Relaxed structures: amorphous SiO2/HfO2 with an oxide layer of 75% Sr and 25% Yb

Each slab has the added oxide between SiO2 below and HfO2 above. Learned potentials melted, quenched and relaxed it. DFT then relaxed only its middle, for up to 12 steps.

A slab (Hf24O105Si24Sr6Yb2), relaxed in r2SCAN:
161
Lattice="10.5 0 0 0 10.5 0 0 0 29" pbc="T T F"
O 9.89 1.242 5.136
O 2.17 0.05 5.177
O 4.675 0.869 5.202
O 7.197 1.579 5.379
O 4.207 8.718 5.538
O 5.341 3.475 5.657
Si 0.76 0.581 5.83
Si 3.661 10.243 5.807
Si 5.706 1.906 5.922
O 4.379 6.017 5.916
O 2.787 3.875 6.019
Si 8.631 1.666 6.129
Si 4.265 4.461 6.371
Si 4.683 7.5 6.529
O 0.191 9.733 6.536
O 8.65 3.185 6.719
O 0.354 4.46 6.687
O 1.183 1.843 6.755
O 6.298 7.531 6.791
Si 1.56 3.396 6.966
O 8.454 5.859 7.093
Si 9.352 4.511 7.322
O 8.646 0.603 7.372
O 3.704 10.429 7.432
O 5.608 1.663 7.539
Si 7.62 7.162 7.678
O 8.622 8.437 7.675
Si 9.533 9.768 7.679
O 3.813 7.754 7.885
O 4.452 4.374 7.995
Si 4.726 0.668 8.462
O 2.054 3.38 8.511
O 2.363 5.803 8.739
O 9.582 4.357 8.918
Si 3.169 4.422 9.003
O 5.73 9.954 9.052
O 10.236 10.043 9.085
Si 3.17 7.121 9.194
O 7.045 7.469 9.205
O 3.914 1.256 9.749
Si 6.617 8.905 9.947
O 2.083 7.961 10.039
O 4.398 6.569 10.067
Si 9.967 4.788 10.41
O 10.351 6.377 10.418
O 3.416 4.201 10.587
Si 0.088 10.282 10.625
O 1.623 0.255 10.665
O 7.841 9.663 10.68
O 0.755 3.995 11.003
Si 0.893 7.47 11.049
Si 3.042 0.868 11.111
O 8.646 4.36 11.229
O 5.786 8.345 11.243
O 0.001 8.813 11.344
Si 5.215 6.81 11.441
O 9.611 0.732 11.512
O 6.438 5.761 11.522
Si 2.225 3.831 11.645
O 2.549 2.247 11.922
Si 8.091 0.182 11.993
O 6.892 1.186 12.184
O 3.878 0.176 12.262
Si 7.637 4.993 12.319
O 1.331 7.028 12.505
O 4.271 6.937 12.702
O 2.358 4.429 13.116
Sr 5.168 2.37 13.195
O 8.579 5.867 13.3
O 6.918 3.994 13.39
O 8.266 9.89 13.43
Sr 9.615 7.899 13.547
Sr 5.327 9.234 13.545
Yb 2.728 6.431 14.024
Sr 1.622 2.396 14.383
O 6.569 7.061 14.657
Yb 7.462 5.183 15.079
O 4.317 5.425 15.179
O 5.534 0.753 15.275
O 0.667 7.152 15.319
O 3.694 8.09 15.306
O 9.986 2.195 15.432
O 3.724 2.824 15.462
Sr 7.934 0.604 15.665
O 9.65 4.914 15.99
O 1.734 4.96 16.082
Hf 5.26 7.095 16.093
Si 0.442 5.921 16.342
Si 9.419 3.3 16.442
O 7.807 3.257 16.533
O 2.446 0.67 16.68
Hf 4.361 1.343 16.681
Hf 3.582 4.444 16.709
O 6.376 5.506 16.934
O 6.47 8.519 16.893
Sr 1.984 8.605 17.073
O 3.954 6.286 17.707
O 10.225 3.015 17.847
O 0.255 6.578 17.816
O 4.962 3.116 17.9
O 2.504 3.09 17.997
O 0.3 10.226 18.005
O 4.913 10.403 18.097
Hf 1.25 1.515 18.162
O 8.051 0.144 18.371
Hf 6.699 4.278 18.479
Hf 6.701 9.24 18.61
O 8.418 5.208 19.013
O 8.329 8.246 19.335
O 7.633 2.773 19.353
O 2.971 8.378 19.379
Hf 9.582 10.025 19.545
O 2.6 1.185 19.624
Hf 9.711 6.694 19.578
Hf 3.785 3.001 19.704
Hf 9.399 3.382 19.724
Hf 3.872 6.516 19.699
Hf 3.902 10.114 19.799
O 2.939 4.866 19.929
O 10.435 1.496 19.996
O 5.517 5.009 19.981
O 5.456 8.571 20.119
O 5.08 1.463 20.246
O 0.117 4.976 20.231
O 0.202 8.422 20.177
O 4.196 3.204 21.786
O 9.447 3.198 21.782
O 4.189 6.713 21.79
O 9.44 6.708 21.783
O 4.186 10.211 21.787
O 9.437 10.209 21.781
O 1.474 3.205 21.975
O 6.723 3.206 21.974
O 1.467 6.708 21.982
O 6.715 6.709 21.984
O 1.465 10.209 21.981
O 6.714 10.207 21.983
Hf 0.352 1.457 22.267
Hf 5.602 1.458 22.27
Hf 0.358 4.953 22.265
Hf 5.606 4.955 22.271
Hf 0.351 8.459 22.267
Hf 5.6 8.459 22.275
Hf 2.939 3.206 23.369
Hf 8.191 3.203 23.366
Hf 2.938 6.708 23.372
Hf 8.19 6.706 23.368
Hf 2.935 10.209 23.372
Hf 8.188 10.206 23.368
O 4.23 1.458 23.744
O 9.48 1.453 23.741
O 4.234 4.957 23.74
O 9.485 4.952 23.734
O 4.229 8.463 23.747
O 9.481 8.458 23.738
O 1.788 1.461 23.796
O 7.04 1.459 23.796
O 1.794 4.955 23.795
O 7.046 4.954 23.795
O 1.788 8.458 23.795
O 7.041 8.457 23.798

A slab (Hf24O105Si24Sr6Yb2), relaxed in r2SCAN:
161
Lattice="10.5 0 0 0 10.5 0 0 0 29" pbc="T T F"
O 2.688 8.373 5.262
O 5.634 8.903 5.301
O 8.114 7.74 5.359
O 8.917 5.226 5.594
O 0.233 7.231 5.583
O 9.83 2.774 5.806
O 2.514 5.866 5.931
O 7.098 3.295 6.01
Si 9.237 6.753 6.022
Si 4.132 8.754 5.963
O 1.936 1.716 6.082
Si 1.753 7.309 6.109
Si 7.04 8.724 6.106
O 4.581 2.198 6.271
Si 8.638 3.799 6.307
O 4.945 4.82 6.252
O 7.721 10.191 6.325
Si 0.407 1.832 6.633
O 3.812 10.216 6.571
O 10.269 0.332 6.678
Si 5.612 3.394 6.675
Si 3.354 1.25 6.783
Si 3.883 5.871 6.827
O 4.424 7.41 6.852
Si 8.854 0.055 7.437
O 9.16 6.843 7.645
O 6.888 8.104 7.627
O 1.863 7.658 7.729
O 8.757 3.938 7.934
O 0.353 2.418 8.172
O 8.46 1.379 8.287
O 5.71 3.415 8.28
O 3.043 1.366 8.351
O 3.432 5.638 8.382
Si 8.254 7.881 8.499
O 9.001 9.326 8.482
Si 9.342 2.672 8.765
Si 2.546 6.866 9.007
O 1.276 5.987 9.624
O 4.156 9.697 9.636
Si 3.853 0.767 9.676
O 5.294 1.438 9.745
Si 5.809 2.974 9.852
O 7.983 7.513 10.001
Sr 2.516 3.724 10.272
O 9.314 5.261 10.338
O 2.971 7.643 10.298
O 9.708 2.585 10.351
O 7.314 2.893 10.389
O 2.907 1.272 10.913
O 4.939 3.855 10.856
Si 0.297 5.725 10.914
O 5.451 7.623 10.904
Si 4.17 8.601 10.855
Si 8.598 6.516 11.088
Si 8.484 2.505 11.443
O 10.084 7.065 11.661
O 1.015 4.698 11.839
O 7.412 6.167 12.088
O 8.337 1.069 12.154
Si 6.047 7.061 12.341
O 3.776 9.231 12.253
Si 3.276 1.621 12.524
O 8.552 3.63 12.604
O 4.87 1.489 12.749
O 3.036 3.215 12.707
O 4.965 5.992 12.957
Yb 5.076 3.775 13.203
O 6.467 8.315 13.206
Sr 1.213 8.823 13.166
O 2.228 0.83 13.468
Si 8.513 0.544 13.754
O 9.487 9.784 13.819
Yb 5.195 10.001 13.83
Si 8.462 3.444 14.246
Sr 1.41 4.288 14.204
O 2.154 6.679 14.151
O 7.086 0.238 14.456
O 9.027 1.942 14.505
O 6.877 3.699 14.622
Hf 3.985 6.577 14.766
O 9.463 4.503 14.95
Si 2.481 0.55 15.175
O 4.147 4.483 15.236
Sr 8.009 8.21 15.222
O 4.471 8.443 15.153
O 4.092 0.733 15.257
O 1.812 9.604 15.287
O 6.138 6.482 15.456
O 1.754 1.737 16.019
Hf 6.319 4.796 16.452
O 1.352 5.022 16.675
O 3.64 6.527 16.87
O 6.697 9.196 16.941
Sr 5.864 0.945 16.984
Hf 9.877 4.844 16.967
O 9.171 6.724 17.07
Sr 1.494 8.047 17.086
Hf 5.133 8.125 17.112
O 7.908 4.026 17.272
Hf 3.249 4.514 17.336
O 3.789 9.657 17.445
O 5.146 3.442 17.485
O 10.074 2.903 17.568
O 0.674 10.226 17.808
O 6.272 6.338 17.94
Hf 1.095 1.715 17.964
O 2.481 3.072 18.39
O 9.548 4.966 19.094
Hf 8.545 6.773 19.062
Hf 8.725 3.029 19.169
O 4.572 8.138 19.24
O 4.58 1.164 19.316
O 6.991 2.076 19.311
O 4.099 4.911 19.252
O 9.781 8.203 19.298
Hf 3.473 9.937 19.346
O 9.844 1.359 19.498
Hf 5.143 3.012 19.538
Hf 5.375 6.422 19.718
Hf 0.099 9.94 19.661
O 1.9 0.836 19.801
O 1.885 8.646 19.804
O 6.819 4.712 19.937
O 7.088 7.813 19.927
O 3.425 2.978 21.452
O 8.676 2.97 21.454
O 3.431 6.47 21.452
O 8.68 6.473 21.451
O 3.43 9.968 21.454
O 8.679 9.97 21.453
O 0.9 2.971 21.649
O 6.15 2.971 21.648
O 0.906 6.473 21.643
O 0.903 9.972 21.649
O 6.153 9.97 21.645
O 6.155 6.472 21.651
Hf 2.016 1.222 21.938
Hf 7.267 1.221 21.938
Hf 2.019 4.722 21.936
Hf 7.267 4.721 21.937
Hf 2.022 8.222 21.938
Hf 7.271 8.221 21.939
Hf 4.679 2.971 23.035
Hf 9.93 2.97 23.038
Hf 4.684 6.471 23.037
Hf 9.937 6.471 23.033
Hf 4.687 9.969 23.036
Hf 9.934 9.969 23.037
O 3.39 1.227 23.407
O 8.639 1.222 23.41
O 3.387 4.724 23.412
O 8.64 4.724 23.408
O 3.395 8.22 23.412
O 8.646 8.223 23.411
O 0.58 1.22 23.465
O 5.83 1.22 23.461
O 0.58 4.722 23.459
O 5.829 4.72 23.462
O 0.587 8.22 23.46
O 5.836 8.223 23.463

A slab (Hf24O105Si24Sr6Yb2), relaxed in r2SCAN:
161
Lattice="10.5 0 0 0 10.5 0 0 0 29" pbc="T T F"
O 8.064 9.692 5.127
O 6.904 7.275 5.369
O 8.141 2.042 5.569
O 1.685 6.778 5.638
O 9.667 7.594 5.643
O 1.143 9.414 5.632
O 4.306 6.373 5.765
Si 8.178 8.204 5.833
O 1.596 1.596 5.946
O 2.412 4.269 6.006
Si 8.206 0.493 6.122
Si 0.683 7.931 6.166
O 10.346 3.455 6.321
Si 2.838 5.842 6.292
Si 5.647 7.048 6.421
Si 0.858 0.258 6.514
O 9.749 0.4 6.636
Si 1.409 3.101 6.579
Si 8.802 3.103 6.645
O 8.108 4.556 6.82
O 6.993 0.261 7.217
O 5.395 8.51 7.15
O 7.948 8.412 7.453
O 6.148 6.028 7.569
O 0.767 7.976 7.797
O 2.857 6.079 7.886
Si 6.639 9.309 7.886
O 8.52 2.298 8.042
O 1.36 10.481 8.037
Si 7.375 5.182 8.137
O 1.627 2.932 8.166
O 8.484 6.08 8.93
Si 0.899 9.18 8.887
O 6.852 3.969 9.071
Si 2.296 5.665 9.344
O 0.678 5.657 9.366
Si 8.1 2.951 9.458
O 6.494 9.418 9.462
O 2.359 8.937 9.632
Si 2.122 2.806 9.709
O 2.876 4.249 9.902
Si 9.655 5.49 9.887
O 10.189 9.226 9.863
O 3.218 1.674 10.034
O 9.326 3.901 9.969
O 2.957 6.568 10.528
O 7.774 1.929 10.652
Si 3.031 8.168 10.828
O 1.063 2.624 10.923
Si 5.749 9.59 10.868
O 4.612 8.454 10.967
O 5.189 0.575 11.069
O 9.495 6.189 11.339
Si 3.838 1.327 11.5
Sr 9.27 8.691 11.888
O 6.818 9.378 12.051
Si 7.987 2.303 12.233
O 2.337 8.378 12.253
O 4.1 2.639 12.437
Si 0.568 2.987 12.438
Sr 4.267 5.189 12.382
O 2.925 0.381 12.451
O 7.115 3.634 12.515
O 9.531 2.562 12.566
O 0.684 4.617 12.566
O 0.345 10.173 12.81
Si 10.096 5.802 12.856
Si 1.846 9.751 13.015
O 7.556 1.12 13.213
O 6.285 6.02 13.305
O 0.188 7.099 13.5
Si 6.838 10.169 13.535
O 1.424 2.4 13.674
Si 7.255 4.817 13.667
O 8.838 5.237 13.712
O 5.402 0.028 14.114
Hf 3.279 2.558 14.333
O 7.86 9.278 14.354
O 2.138 9.49 14.597
O 3.499 4.385 14.655
O 6.9 4.2 15.111
Sr 10.029 10.143 15.168
Yb 3.975 9.908 15.541
Sr 1.404 7.086 15.682
Sr 7.212 7.341 15.759
O 3.856 1.637 16.01
O 4.788 8.156 16.04
Yb 7.294 2.48 16.197
O 9.792 8.052 16.224
O 9.094 1.492 16.284
Sr 4.44 4.815 17.17
O 3.041 6.759 17.614
O 5.733 2.676 17.706
O 3.285 9.917 17.686
O 8.135 3.517 17.752
O 0.522 10.085 17.825
O 5.788 10.072 17.844
O 0.473 6.324 17.936
O 8.449 6.423 17.911
O 5.851 6.631 17.854
O 0.261 3.037 18.017
O 8.513 9.895 17.956
Hf 4.463 8.146 18.102
Hf 4.524 1.113 18.167
Hf 9.675 1.148 18.179
Hf 9.643 8.181 18.189
Hf 9.591 4.789 18.427
O 2.815 4.535 19.012
O 2.864 1.418 19.222
Hf 1.93 6.426 19.322
O 8.11 1.367 19.446
Hf 6.933 3.13 19.45
Hf 1.833 9.947 19.352
Hf 7.1 9.955 19.428
Hf 1.642 3.027 19.488
Hf 7.027 6.472 19.46
O 2.971 8.243 19.613
O 8.166 8.191 19.686
O 5.707 4.723 19.846
O 0.478 8.277 19.79
O 0.427 1.184 19.905
O 5.598 1.254 19.893
O 8.25 4.753 19.891
O 5.669 8.29 19.857
O 0.449 4.769 19.965
O 1.584 3.004 21.534
O 6.839 3.001 21.542
O 1.588 6.5 21.534
O 6.839 6.494 21.539
O 1.584 9.998 21.533
O 6.833 10.004 21.541
O 4.309 3 21.727
O 9.56 3.005 21.738
O 4.312 6.5 21.736
O 9.56 6.504 21.731
O 4.308 10.003 21.736
O 9.554 10.001 21.726
Hf 0.169 1.25 22.014
Hf 5.424 1.253 22.025
Hf 5.426 4.75 22.022
Hf 0.175 4.755 22.019
Hf 0.173 8.254 22.016
Hf 5.422 8.252 22.022
Hf 2.836 3 23.118
Hf 8.088 3.002 23.129
Hf 2.836 6.5 23.122
Hf 8.089 6.501 23.124
Hf 2.833 10 23.121
Hf 8.087 10 23.123
O 9.232 1.246 23.542
O 1.537 1.25 23.487
O 3.978 1.255 23.546
O 6.79 1.255 23.501
O 3.98 4.746 23.541
O 1.538 4.756 23.497
O 6.79 4.75 23.5
O 9.234 4.756 23.547
O 3.982 8.25 23.547
O 1.541 8.252 23.491
O 6.793 8.25 23.492
O 9.235 8.253 23.544

A slab (Hf24O105Si24Sr6Yb2), relaxed in r2SCAN:
161
Lattice="10.5 0 0 0 10.5 0 0 0 29" pbc="T T F"
O 3.106 8.949 5.115
O 0.48 10.253 5.145
O 5.95 8.423 5.267
O 4.925 0.256 5.596
O 8.492 9.428 5.703
O 8.967 1.576 5.845
Si 4.584 9.181 5.793
Si 1.683 9.349 5.839
O 7.892 6.78 5.942
Si 9.61 0.079 6.023
Si 7.364 8.308 6.111
O 0.907 7.991 6.232
O 6.48 2.259 6.359
O 8.209 4.13 6.535
O 10.202 5.732 6.654
Si 5.309 1.259 6.8
Si 8.014 2.541 6.767
Si 8.597 5.654 6.886
O 3.987 2.076 7.169
O 2.145 10.183 7.151
Si 0.682 6.831 7.31
O 4.511 8.769 7.388
O 10.131 0.107 7.58
O 2.105 6.207 7.682
O 7.072 8.589 7.694
Si 1.116 0.447 8.144
O 5.833 0.377 8.063
O 1.533 2.036 8.129
O 8.243 2.182 8.339
Si 5.747 9.278 8.333
Si 3.064 2.583 8.367
O 3.358 4.165 8.434
O 8.265 6.064 8.435
O 0.012 7.313 8.715
Si 2.675 5.5 9.002
Si 9.093 7.155 9.491
O 1.452 10.278 9.539
O 3.849 6.42 9.646
O 3.548 1.905 9.757
O 5.341 8.722 9.8
Si 8.739 2.21 9.891
O 8.788 8.737 9.899
O 9.847 3.398 10.008
O 1.488 5.075 10.018
O 9.351 0.767 10.327
Si 4.298 7.693 10.593
Sr 6.76 5.248 10.661
O 7.418 2.585 10.798
Si 0.615 3.97 10.887
O 8.868 6.387 10.857
O 2.902 8.473 10.971
Si 1.884 9.752 10.985
Si 9.352 9.792 11.018
O 1.542 2.69 11.227
Si 3.025 1.987 11.324
O 0.389 9.294 11.535
O 2.639 0.43 11.786
O 5.133 7.03 11.788
O 4.074 2.725 12.223
O 0.174 4.671 12.243
O 8.527 9.776 12.405
Si 7.388 2.704 12.5
O 6.75 4.151 12.74
O 8.96 2.397 12.85
Sr 10.067 6.923 12.874
O 6.739 1.526 13.438
Sr 4.422 4.691 13.489
Sr 6.039 8.227 13.846
Hf 8.52 0.515 14.065
Yb 10.466 3.52 14.063
O 2.135 3.871 14.244
O 7.862 6.873 14.232
O 4.224 6.773 14.747
O 9.85 5.314 14.831
O 10.061 9.65 14.945
O 1.2 7.534 14.981
O 9.78 1.687 15.105
O 7.192 10.164 15.25
O 2.653 1.448 15.364
Si 8.581 6.096 15.448
Si 2.496 3.053 15.573
Sr 5.29 1.282 15.657
Si 0.053 8.364 15.791
Hf 2.957 7.34 15.995
Yb 0.769 0.772 16.237
O 3.904 3.605 16.21
O 7.702 5.085 16.331
O 9.303 7.436 16.297
O 1.099 3.175 16.478
O 3.835 9.008 16.486
O 0.918 9.052 17.014
O 2.832 6.131 17.635
Sr 7.881 9.476 17.561
O 6.051 2.864 17.768
O 9.31 2.88 17.948
O 5.625 0.172 17.975
O 10.031 0.269 18.043
O 2.345 0.616 18.099
O 5.873 5.427 18.136
Hf 4.351 4.096 18.169
Hf 7.664 4.188 18.17
O 9.476 5.396 18.188
Hf 0.472 4.011 18.276
Hf 3.873 9.681 18.385
O 2.439 3.606 18.615
Si 0.65 9.569 18.739
O 7.529 7.694 19.081
O 10.073 8.41 19.129
O 2.083 8.677 19.11
O 4.453 7.948 19.273
Hf 6.022 1.488 19.514
Hf 9.334 1.535 19.579
Hf 2.58 6.749 19.553
Hf 5.953 6.69 19.637
Hf 9.262 6.736 19.612
Hf 2.473 1.837 19.689
O 4.378 2.705 19.681
O 0.539 2.693 19.82
O 7.638 2.718 19.751
O 0.816 5.689 19.906
O 7.725 0.207 19.975
O 4.124 5.457 20.044
O 0.719 0.11 20.102
O 4.124 0.262 20.113
O 7.658 5.36 20.073
O 2.438 1.36 21.7
O 5.939 1.36 21.703
O 9.439 1.361 21.703
O 2.44 6.612 21.709
O 5.939 6.608 21.706
O 9.442 6.612 21.706
O 2.442 4.084 21.898
O 5.941 4.081 21.9
O 9.442 4.085 21.903
O 2.442 9.333 21.901
O 5.942 9.331 21.898
O 9.44 9.333 21.9
Hf 0.691 5.199 22.191
Hf 4.192 5.198 22.188
Hf 7.692 5.197 22.188
Hf 0.69 10.447 22.184
Hf 4.193 10.445 22.183
Hf 7.692 10.447 22.186
Hf 2.441 2.609 23.286
Hf 5.94 2.609 23.289
Hf 9.441 2.609 23.289
Hf 2.44 7.862 23.294
Hf 5.941 7.86 23.29
Hf 9.44 7.861 23.29
O 0.691 1.314 23.656
O 4.191 1.314 23.654
O 7.692 1.313 23.66
O 0.694 3.755 23.713
O 4.191 3.755 23.713
O 7.69 3.755 23.715
O 0.69 6.566 23.664
O 4.192 6.564 23.662
O 7.691 6.565 23.659
O 0.69 9.008 23.713
O 4.192 9.007 23.714
O 7.689 9.006 23.714

A slab (Hf24O105Si24Sr6Yb2), relaxed in r2SCAN:
161
Lattice="10.5 0 0 0 10.5 0 0 0 29" pbc="T T F"
O 5.563 3.87 5.133
O 8.309 4.967 5.148
O 2.836 3.386 5.368
O 0.028 6.51 5.407
O 0.514 9.245 5.523
O 0.252 3.848 5.631
O 1.137 1.319 5.825
Si 7.028 4.199 5.835
Si 9.777 5.136 5.869
O 6.629 0.207 6.028
O 9.182 0.542 6.047
O 7.637 2.713 6.044
Si 4.324 3.213 6.01
O 4.456 1.588 6.138
Si 1.472 2.885 6.104
Si 0.607 7.782 6.237
O 4.326 9.26 6.187
Si 0.201 0.11 6.358
Si 7.81 1.194 6.543
Si 5.103 0.162 6.58
O 2.194 7.564 6.555
O 6.644 5.121 7.13
Si 3.623 8.075 7.126
O 4.559 6.758 7.339
O 4.365 4.037 7.432
O 9.522 5.233 7.457
O 10.154 7.907 7.561
O 1.792 2.909 7.696
Si 5.218 5.362 7.898
O 0.399 10.289 7.98
O 7.838 1.337 8.145
O 5.194 0.178 8.187
O 3.38 8.829 8.552
Si 10.381 8.952 8.793
O 2.646 0.751 8.874
Si 1.624 2.018 9.025
Si 9.378 5.112 9.08
Si 3.884 10.246 9.108
O 10.49 1.86 9.211
Si 8.894 2.069 9.222
O 8.555 3.638 9.271
O 5.306 5.231 9.472
O 0.414 4.912 9.666
O 8.579 6.225 9.832
O 0.981 8.447 9.832
O 9.128 9.485 9.809
O 2.255 2.697 10.333
Sr 5.891 2.615 10.424
O 8.241 1.414 10.575
O 2.903 5.383 10.65
O 4.492 10.281 10.578
Si 4.518 5.402 10.936
Si 1.305 5.217 11.001
Si 8.443 10.354 11.049
O 5.059 6.87 11.409
Si 1.377 8.09 11.378
O 6.943 9.752 11.365
O 2.953 8.15 11.521
O 0.783 6.607 11.664
O 5.179 4.26 11.791
Sr 7.578 7.067 11.81
Si 1.819 2.612 11.92
Si 5.422 10.166 11.925
O 0.892 1.3 12.061
O 1.043 4.034 12.096
O 5.34 1.195 12.423
O 0.795 9.135 12.418
O 9.21 10.423 12.455
Si 4.094 7.602 12.568
O 3.141 2.592 12.781
O 4.893 9.019 12.908
Si 0.301 0.067 12.976
Si 4.342 1.883 13.652
O 3.585 6.622 13.675
O 6.567 7.142 13.851
O 0.509 0.3 14.511
O 5.256 2.887 14.45
O 3.665 0.772 14.572
O 6.473 0.01 14.796
Sr 5.621 5.211 15.037
Hf 6.247 8.599 15.159
Sr 8.808 0.476 15.693
Sr 2.296 6.212 15.842
O 0.136 7.005 15.949
O 8.024 8.443 15.916
Yb 2.132 1.12 16.106
Yb 5.64 1.415 16.226
O 7.647 5.215 16.22
O 4.704 7.919 16.164
O 7.502 2.444 16.291
O 0.813 2.707 16.413
Hf 8.845 6.755 16.619
O 3.741 2.37 16.809
O 9.729 0.047 17.741
Hf 7.635 3.757 17.726
O 2.53 10.251 17.724
O 5.502 10.284 17.715
O 9.577 4.964 17.843
O 5.615 4.775 17.872
O 2.677 7.323 17.869
Sr 0.602 8.633 17.942
O 2.389 4.556 18.054
Hf 0.5 3.49 18.171
Hf 4.393 8.468 18.172
Hf 4.174 3.416 18.442
O 6.12 2.383 18.474
O 8.955 7.426 18.453
O 6.138 7.554 18.451
O 9.081 2.636 18.722
O 1.036 1.909 19.231
Hf 5.793 0.672 19.506
Hf 9.534 0.799 19.471
Hf 2.421 6.101 19.547
Hf 2.412 0.526 19.594
Hf 5.79 6.014 19.563
O 3.951 1.866 19.665
Hf 9.586 6.009 19.656
O 0.749 7.12 19.778
O 4.115 7.188 19.845
O 7.66 0.015 19.944
O 7.635 5.023 19.889
O 0.631 4.618 20.041
O 4.197 9.84 19.975
O 4.147 4.687 20.077
O 0.655 10.02 20.075
O 2.398 0.669 21.688
O 5.902 0.667 21.687
O 9.401 0.671 21.688
O 2.407 5.92 21.701
O 5.905 5.919 21.701
O 9.408 5.924 21.707
O 2.402 3.393 21.892
O 5.905 3.392 21.89
O 9.404 3.396 21.896
O 2.406 8.64 21.885
O 5.904 8.638 21.886
O 9.405 8.642 21.893
Hf 0.655 4.511 22.189
Hf 4.154 4.508 22.181
Hf 7.654 4.51 22.186
Hf 0.656 9.758 22.169
Hf 4.155 9.756 22.167
Hf 7.653 9.755 22.171
Hf 2.401 1.918 23.276
Hf 5.902 1.918 23.274
Hf 9.401 1.918 23.277
Hf 2.408 7.173 23.283
Hf 5.905 7.171 23.284
Hf 9.407 7.175 23.29
O 0.649 0.623 23.645
O 4.152 0.625 23.639
O 7.651 0.623 23.644
O 0.652 3.064 23.71
O 4.152 3.066 23.705
O 7.651 3.065 23.709
O 0.662 5.877 23.664
O 4.157 5.876 23.656
O 7.655 5.877 23.661
O 0.659 8.321 23.703
O 4.156 8.321 23.704
O 7.653 8.319 23.705

A slab (Hf24O105Si24Sr6Yb2), relaxed in r2SCAN:
161
Lattice="10.5 0 0 0 10.5 0 0 0 29" pbc="T T F"
O 8.124 0.929 5.189
O 7.974 6.078 5.333
O 9.106 3.44 5.389
O 7.489 8.835 5.406
O 5.513 0.102 5.502
O 0.269 1.223 5.461
Si 9.298 1.867 5.827
Si 7.098 10.354 5.851
O 2.879 0.58 6.001
O 4.642 2.486 6.094
Si 8.251 4.642 6.112
O 5.643 7.14 6.126
Si 7.268 7.373 6.086
O 6.774 4.021 6.311
O 4.247 4.987 6.348
O 1.047 9.253 6.266
Si 1.318 0.357 6.381
Si 4.408 0.924 6.386
O 2.831 7.26 6.445
Si 5.257 3.793 6.78
Si 4.265 6.544 6.768
Si 1.547 7.996 7.172
O 9.171 1.807 7.447
O 7.22 0.104 7.463
O 9.016 5.047 7.501
O 0.276 7.023 7.454
O 8.074 7.434 7.52
O 1.049 0.831 7.918
O 4.71 0.629 7.975
Si 9.333 6.546 8.075
O 5.75 8.758 8.279
O 5.366 3.629 8.393
O 4.401 6.579 8.39
Si 6.03 10.327 8.516
Si 10.263 1.562 8.6
O 2.059 8.61 8.579
O 2.837 3.448 8.953
O 0.294 2.964 9.248
Si 5.193 7.617 9.315
Si 4.317 3.166 9.575
O 9.235 6.714 9.668
O 9.383 0.888 9.802
O 6.728 0.192 9.923
Si 1.541 3.762 9.891
O 1.385 5.367 10.015
Si 2.568 8.736 10.086
O 6.301 6.853 10.198
O 4.224 1.709 10.274
O 4.095 8.275 10.27
O 7.338 2.678 10.383
Si 7.911 1.132 10.504
O 2.454 10.273 10.585
O 4.923 3.971 10.928
O 1.655 7.817 11.02
Si 9.327 7.346 11.175
O 9.626 8.86 11.325
Si 3.666 0.631 11.374
O 1.843 3.245 11.379
Si 1.398 6.26 11.406
Si 6.394 3.426 11.487
Si 6.578 6.457 11.752
O 7.037 4.857 11.926
O 10.335 6.24 11.899
O 4.79 10.25 11.974
Sr 0.294 0.171 12.143
O 8.254 0.922 12.071
O 7.996 7.134 12.158
O 2.41 5.809 12.515
O 2.738 1.244 12.59
O 5.381 6.843 12.715
O 6.262 2.441 12.764
Si 2.014 2.692 12.921
Si 7.425 1.415 13.447
O 0.519 2.417 13.419
Yb 4.168 5.135 13.404
Sr 9.248 4.657 13.757
O 2.954 3.524 13.897
Sr 5.089 9.219 13.967
O 6.942 0.114 14.205
O 8.352 2.374 14.355
Sr 8.72 8.576 14.414
O 10.263 10.313 14.417
O 10.359 6.623 14.705
O 5.94 4.905 14.844
O 3.431 6.342 15.218
Yb 10.259 1.609 15.327
O 6.391 7.934 15.584
O 0.173 4.049 15.669
Hf 1.253 5.809 15.703
Hf 5.285 6.257 16.025
Sr 6.82 3.058 16.687
O 9.054 1.956 17.138
O 1.053 7.212 17.166
O 4.668 2.096 17.3
O 1.514 2.165 17.33
O 8.557 9.897 17.346
O 5.176 10.034 17.261
O 4.685 4.818 17.377
Sr 3.148 8.707 17.424
O 8.668 4.64 17.482
O 1.661 4.771 17.537
O 1.109 9.968 17.488
Hf 6.765 8.863 17.559
Hf 10.321 3.473 17.762
O 8.312 7.443 17.821
Hf 3.204 3.256 17.87
O 5.519 7.259 17.882
Hf 10.128 8.632 17.973
Hf 4.987 0.794 18.89
Hf 8.583 0.888 18.895
O 6.813 1.782 18.9
Hf 1.488 0.775 19.014
Hf 8.571 5.867 19.019
Hf 4.818 5.867 19.131
Hf 1.482 6.105 19.093
O 3.169 7.086 19.111
O 3.194 1.956 19.335
O 10.289 1.995 19.29
O 10.298 7.214 19.387
O 6.722 9.733 19.407
O 3.223 10.003 19.417
O 3.231 4.574 19.531
O 10.304 4.679 19.469
O 6.724 5.102 19.481
O 10.136 9.919 19.52
O 1.48 0.58 21.141
O 4.98 0.587 21.137
O 8.48 0.587 21.139
O 1.484 5.83 21.144
O 4.981 5.838 21.142
O 8.48 5.84 21.145
O 1.482 3.304 21.335
O 4.981 3.312 21.338
O 8.484 3.313 21.332
O 1.481 8.554 21.326
O 4.982 8.561 21.339
O 8.48 8.561 21.338
Hf 3.231 4.426 21.627
Hf 6.732 4.43 21.623
Hf 10.235 4.428 21.626
Hf 3.23 9.674 21.619
Hf 6.731 9.678 21.625
Hf 10.232 9.677 21.62
Hf 1.48 1.837 22.726
Hf 4.98 1.839 22.723
Hf 8.481 1.843 22.722
Hf 1.481 7.091 22.724
Hf 4.98 7.089 22.728
Hf 8.48 7.093 22.729
O 3.23 0.544 23.091
O 6.728 0.549 23.094
O 10.23 0.547 23.093
O 6.733 2.99 23.147
O 3.234 5.797 23.098
O 6.729 5.799 23.097
O 10.231 5.799 23.097
O 3.226 8.239 23.15
O 10.235 8.241 23.148
O 3.229 2.986 23.155
O 10.231 2.989 23.152
O 6.731 8.241 23.156
